Relaxed structures: In0.75Al0.25As0.3125P0.125Sb0.5625/Zn0.3125Mg0.6875Te on In0.75Al0.25As0.3125P0.125Sb0.5625(110)

Each layer is strained to the substrate's lattice, and an alloy is one quasirandom cell.

Bulk In0.75Al0.25As0.3125P0.125Sb0.5625, strained in its (110) plane (4 Al, 5 As, 12 In, 2 P and 9 Sb atoms), relaxed in r2SCAN+rVV10:
32
Lattice="8.7851 0 0 0 12.424 0 0 0 8.7744" pbc="T T T"
P 2.153 4.633 1.044
In 8.781 6.081 0.958
Sb 6.645 10.791 0.958
As 2.137 10.94 1.029
In 4.353 12.404 0.978
In 0.026 0.106 1.073
As 6.631 4.464 1.059
In 4.386 5.935 1.059
Sb 4.469 1.665 3.249
As 8.697 1.661 3.225
Al 6.719 3.135 3.173
In 2.075 3.199 3.173
Sb 4.358 7.704 3.214
In 2.16 9.422 3.188
Sb 0.018 7.619 3.345
In 6.606 9.307 3.289
In 8.731 0.26 5.496
Sb 6.72 4.532 5.522
Sb 2.066 4.717 5.535
In 4.435 6.152 5.498
Sb 2.157 10.985 5.515
In 4.449 0.143 5.625
Sb 6.64 10.822 5.625
Al 8.74 6.303 5.682
As 4.482 1.705 7.749
As 8.701 1.688 7.735
P 8.715 7.688 7.654
Sb 4.467 7.786 7.735
Al 6.786 9.126 7.684
In 2.032 9.264 7.739
Al 6.609 3.036 7.793
In 2.187 3.085 7.788

Bulk Zn0.3125Mg0.6875Te, strained in its (110) plane (11 Mg, 16 Te and 5 Zn atoms), relaxed in r2SCAN+rVV10:
32
Lattice="8.7851 0 0 0 12.424 0 0 0 9.1198" pbc="T T T"
Te 2.188 4.539 1.05
Zn 0.032 0.023 1.144
Te 6.593 4.62 1.146
Mg 0.027 6.223 1.138
Mg 4.363 6.226 1.138
Te 6.585 11.019 1.134
Zn 4.354 0.029 1.159
Te 2.194 10.92 1.217
Te 0.018 1.413 3.417
Te 4.381 1.477 3.353
Mg 2.177 3.105 3.417
Mg 6.613 3.058 3.415
Te 0.068 7.809 3.409
Te 4.312 7.833 3.418
Zn 2.176 9.395 3.389
Mg 6.594 9.423 3.405
Te 2.129 10.848 5.604
Zn 0.048 0.025 5.686
Mg 4.365 0.014 5.699
Te 6.589 4.608 5.694
Mg 0.03 6.224 5.7
Mg 4.362 6.225 5.701
Te 6.671 10.95 5.706
Te 2.196 4.517 5.806
Te 0.086 1.431 7.975
Zn 2.191 3.017 8.004
Mg 6.615 3.056 7.986
Te 4.382 7.795 7.979
Te 8.777 7.771 7.986
Mg 2.171 9.429 7.984
Mg 6.593 9.424 7.995
Te 4.327 1.488 8.064

A superlattice of the two layers (8 Al, 10 As, 24 In, 22 Mg, 4 P, 18 Sb, 32 Te and 10 Zn atoms), relaxed in r2SCAN:
128
Lattice="8.7851 0 0 0 12.424 0 0 0 35.7883" pbc="T T T"
P 2.166 4.531 0.947
Sb 6.597 10.889 0.919
As 2.147 10.956 1.015
As 6.615 4.482 1.14
In 4.353 5.896 1.118
In 0.041 0.079 1.187
In 0.034 5.946 1.214
In 4.307 12.418 1.195
In 2.087 3.227 3.164
Al 6.715 3.202 3.234
Sb 4.354 7.752 3.195
In 6.608 9.367 3.22
In 2.159 9.476 3.179
As 8.694 1.721 3.258
Sb 4.476 1.743 3.364
Sb 0.024 7.682 3.428
In 8.723 0.284 5.521
Sb 2.061 4.765 5.532
In 4.439 6.195 5.496
Sb 2.157 11.016 5.527
Sb 6.729 4.58 5.58
Sb 6.643 10.828 5.614
In 4.459 0.153 5.693
Al 8.74 6.356 5.748
P 8.717 7.738 7.707
Sb 4.47 7.823 7.749
Al 6.787 9.171 7.707
As 4.486 1.733 7.8
As 8.7 1.712 7.765
In 2.188 3.119 7.79
Al 6.611 3.068 7.83
In 2.038 9.307 7.757
In 4.35 0.019 9.817
P 2.156 4.669 9.827
In 0 6.113 9.766
Sb 6.64 10.82 9.773
As 2.14 10.968 9.834
In 0.027 0.137 9.894
As 6.63 4.507 9.853
In 4.383 5.981 9.864
As 8.709 1.72 12.034
Al 6.721 3.176 11.952
In 2.081 3.271 11.979
In 2.172 9.435 11.982
Sb 4.465 1.726 12.071
Sb 4.351 7.685 12.079
In 6.6 9.292 12.084
Sb 0.031 7.629 12.155
In 8.725 0.31 14.304
Sb 6.731 4.544 14.305
Sb 2.159 11.055 14.269
In 4.454 0.187 14.435
Sb 2.06 4.75 14.387
In 4.452 6.177 14.422
Sb 6.637 10.892 14.368
Al 8.72 6.353 14.513
P 8.673 7.822 16.4
In 2.066 9.232 16.383
Al 6.758 9.258 16.441
In 2.186 2.934 16.507
Al 6.619 2.949 16.486
As 4.508 1.616 16.641
As 8.685 1.571 16.643
Sb 4.507 7.854 16.629
Zn 4.422 0.023 18.485
Mg 8.768 6.377 18.462
Zn 8.782 0.049 18.563
Te 6.64 4.57 18.616
Te 6.634 10.878 18.582
Te 2.186 10.934 18.708
Te 2.134 4.651 18.79
Mg 4.4 6.2 18.811
Te 4.405 1.384 20.799
Te 0.001 1.328 20.938
Mg 6.617 2.997 20.913
Te 0.07 7.783 20.87
Zn 2.167 9.399 20.902
Mg 6.609 9.382 20.941
Mg 2.182 2.987 21.001
Te 4.314 7.839 21.04
Te 2.138 10.825 23.139
Mg 4.365 0.02 23.2
Te 6.585 4.576 23.178
Mg 0.039 6.188 23.162
Te 6.654 10.92 23.228
Zn 0.039 12.403 23.227
Te 2.197 4.473 23.339
Mg 4.353 6.193 23.271
Te 0.07 1.414 25.499
Mg 6.605 3.047 25.506
Te 0 7.716 25.465
Te 4.389 7.758 25.532
Mg 2.177 9.376 25.506
Mg 6.605 9.371 25.499
Te 4.322 1.474 25.572
Zn 2.176 3.002 25.551
Te 2.179 4.514 27.723
Te 6.591 10.97 27.744
Te 6.593 4.603 27.794
Mg 0.026 6.215 27.769
Mg 4.355 6.202 27.8
Te 2.19 10.884 27.848
Zn 0.028 12.412 27.77
Zn 4.362 12.404 27.766
Te 0.002 1.367 30.048
Te 4.395 1.424 29.972
Te 0.068 7.797 30.044
Te 4.316 7.834 30.046
Zn 2.174 9.389 30.046
Mg 6.601 9.405 30.025
Mg 2.182 3.031 30.065
Mg 6.607 3.04 30.067
Mg 4.357 0.01 32.341
Te 6.583 4.603 32.345
Mg 0.047 6.185 32.312
Mg 4.338 6.19 32.277
Te 2.14 10.788 32.299
Te 6.657 10.902 32.344
Zn 0.055 12.394 32.312
Te 2.195 4.49 32.419
Te 0.095 1.548 34.497
Mg 6.599 9.223 34.536
Te 4.283 1.617 34.617
Te 4.34 7.652 34.617
Mg 6.607 3.127 34.718
Te 0.042 7.63 34.679
Mg 2.172 9.401 34.732
Zn 2.159 3.204 34.793
